Relaxed crystal structures

CrMoO5 (P-1), relaxed in r2SCAN+U:
{"group": "P-1", "cell": {"a": 5.557, "b": 5.598, "c": 7.06, "alpha": 106.89, "beta": 106.89, "gamma": 96.52}, "sites": [["Cr", "1a", 0, 0, 0], ["Cr", "1b", 0, 0, 0.5], ["Mo", "2i", 0.3756, 0.6626, 0.2515], ["O", "2i", 0.0296, 0.9609, 0.7566], ["O", "2i", 0.236, 0.3349, 0.1153], ["O", "2i", 0.2542, 0.7884, 0.4562], ["O", "2i", 0.2863, 0.3007, 0.6451], ["O", "2i", 0.2916, 0.8357, 0.0788]]}

Cr3Mo2O12 (Cm), relaxed in r2SCAN+U:
{"group": "Cm", "cell": {"a": 8.754, "b": 6.51, "c": 7.072, "beta": 113.36}, "sites": [["Cr", "2a", 0.998, 0, 0.003], ["Cr", "2a", 0.3144, 0, 0.8324], ["Cr", "2a", 0.982, 0, 0.4815], ["Mo", "2a", 0.6515, 0, 0.6964], ["Mo", "2a", 0.3159, 0, 0.2971], ["O", "2a", 0.0882, 0, 0.7997], ["O", "2a", 0.9275, 0, 0.2189], ["O", "2a", 0.8009, 0, 0.5001], ["O", "2a", 0.5434, 0, 0.854], ["O", "2a", 0.4204, 0, 0.131], ["O", "2a", 0.2166, 0, 0.5411], ["O", "4b", 0.318, 0.3052, 0.8376], ["O", "4b", 0.004, 0.3054, 0.5029], ["O", "4b", 0.6682, 0.3051, 0.1726]]}

FeMoO3 (R-3), relaxed in r2SCAN+U:
{"group": "R-3", "cell": {"a": 5.236, "c": 14.852}, "sites": [["Mo", "3a", 0, 0, 0], ["Mo", "3b", 0, 0, 0.5], ["Fe", "6c", 0, 0, 0.304], ["O", "18f", 0.3319, 0.3609, 0.0734]]}

Fe3MoO6 (R-3), relaxed in r2SCAN+U:
{"group": "R-3", "cell": {"a": 5.153, "c": 14.653}, "sites": [["Fe", "3a", 0, 0, 0], ["Mo", "3b", 0, 0, 0.5], ["Fe", "6c", 0, 0, 0.3038], ["O", "18f", 0.3197, 0.3506, 0.0733]]}

Fe3MoO6 (R-3), relaxed in HSE06:
{"group": "R-3", "cell": {"a": 5.138, "c": 14.322}, "sites": [["Fe", "3a", 0, 0, 0], ["Mo", "3b", 0, 0, 0.5], ["Fe", "6c", 0, 0, 0.3038], ["O", "18f", 0.3199, 0.3506, 0.0751]]}

Fe3MoO6 (R3), relaxed in r2SCAN+U:
{"group": "R3", "cell": {"a": 5.127, "c": 14.043}, "sites": [["Mo", "3a", 0, 0, 0.349], ["Fe", "3a", 0, 0, 0.1415], ["Fe", "3a", 0, 0, 0.6415], ["Fe", "3a", 0, 0, 0.8497], ["O", "9b", 0.3118, -0.0019, 0.2472], ["O", "9b", 0.6938, 0.9899, 0.75]]}
